Relaxed crystal structures

Hf5In (Cmmm), relaxed in r2SCAN:
{"group": "Cmmm", "cell": {"a": 4.432, "b": 13.557, "c": 4.386}, "sites": [["Hf", "2a", 0, 0, 0], ["Hf", "4i", 0, 0.3323, 0], ["Hf", "4j", 0, 0.1693, 0.5], ["In", "2c", 0.5, 0, 0.5]]}

Zr9TiIn2 (P4/mmm), relaxed in r2SCAN:
{"group": "P4/mmm", "cell": {"a": 4.46, "c": 13.414}, "sites": [["Zr", "1a", 0, 0, 0], ["Zr", "2e", 0, 0.5, 0.5], ["Zr", "2g", 0, 0, 0.3355], ["Zr", "4i", 0, 0.5, 0.1629], ["Ti", "1c", 0.5, 0.5, 0], ["In", "2h", 0.5, 0.5, 0.3323]]}

Zr9TiIn2 (Pmmm), relaxed in r2SCAN:
{"group": "Pmmm", "cell": {"a": 4.45, "b": 13.604, "c": 4.453}, "sites": [["Ti", "1a", 0, 0, 0], ["Zr", "1f", 0.5, 0.5, 0], ["Zr", "2m", 0, 0.3313, 0], ["Zr", "2o", 0.5, 0.1611, 0], ["Zr", "2n", 0, 0.1628, 0.5], ["Zr", "2p", 0.5, 0.3313, 0.5], ["In", "1d", 0.5, 0, 0.5], ["In", "1g", 0, 0.5, 0.5]]}

Zr9TiIn2 (Pmmm), relaxed in PBEsol:
{"group": "Pmmm", "cell": {"a": 4.375, "b": 13.528, "c": 4.345}, "sites": [["Ti", "1a", 0, 0, 0], ["Zr", "1f", 0.5, 0.5, 0], ["Zr", "2m", 0, 0.3321, 0], ["Zr", "2o", 0.5, 0.1604, 0], ["Zr", "2n", 0, 0.1611, 0.5], ["Zr", "2p", 0.5, 0.3318, 0.5], ["In", "1d", 0.5, 0, 0.5], ["In", "1g", 0, 0.5, 0.5]]}

Ba2PdIn3 (Cm), relaxed in r2SCAN:
{"group": "Cm", "cell": {"a": 12.287, "b": 4.808, "c": 8.175, "beta": 129.59}, "sites": [["Ba", "2a", 0, 0, 0], ["Ba", "2a", 0.1315, 0, 0.599], ["Pd", "2a", 0.4159, 0, 0.5901], ["In", "2a", 0.3725, 0, 0.2104], ["In", "2a", 0.697, 0, 0.9805], ["In", "2a", 0.7702, 0, 0.4079]]}

HfZr9In2 (P4/mmm), relaxed in r2SCAN:
{"group": "P4/mmm", "cell": {"a": 4.49, "c": 13.499}, "sites": [["Hf", "1a", 0, 0, 0], ["Zr", "1c", 0.5, 0.5, 0], ["Zr", "2e", 0, 0.5, 0.5], ["Zr", "2h", 0.5, 0.5, 0.3379], ["Zr", "4i", 0, 0.5, 0.1669], ["In", "2g", 0, 0, 0.3343]]}

Hf5In (P4/mmm), relaxed in r2SCAN:
{"group": "P4/mmm", "cell": {"a": 4.439, "c": 13.327}, "sites": [["Hf", "1a", 0, 0, 0], ["Hf", "1c", 0.5, 0.5, 0], ["Hf", "2e", 0, 0.5, 0.5], ["Hf", "2h", 0.5, 0.5, 0.3381], ["Hf", "4i", 0, 0.5, 0.1669], ["In", "2g", 0, 0, 0.334]]}

BaRhIn4 (Pmma), relaxed in r2SCAN:
{"group": "Pmma", "cell": {"a": 8.698, "b": 4.42, "c": 7.994}, "sites": [["Ba", "2e", 0.25, 0, 0.3955], ["Rh", "2e", 0.25, 0, 0.8215], ["In", "2a", 0, 0, 0], ["In", "2f", 0.25, 0.5, 0.0565], ["In", "4j", 0.0691, 0.5, 0.7083]]}

HfZr9In2 (Pmmm), relaxed in r2SCAN:
{"group": "Pmmm", "cell": {"a": 4.468, "b": 13.799, "c": 4.416}, "sites": [["Hf", "1a", 0, 0, 0], ["Zr", "1f", 0.5, 0.5, 0], ["Zr", "2m", 0, 0.3343, 0], ["Zr", "2o", 0.5, 0.1645, 0], ["Zr", "2n", 0, 0.1651, 0.5], ["Zr", "2p", 0.5, 0.3329, 0.5], ["In", "1d", 0.5, 0, 0.5], ["In", "1g", 0, 0.5, 0.5]]}
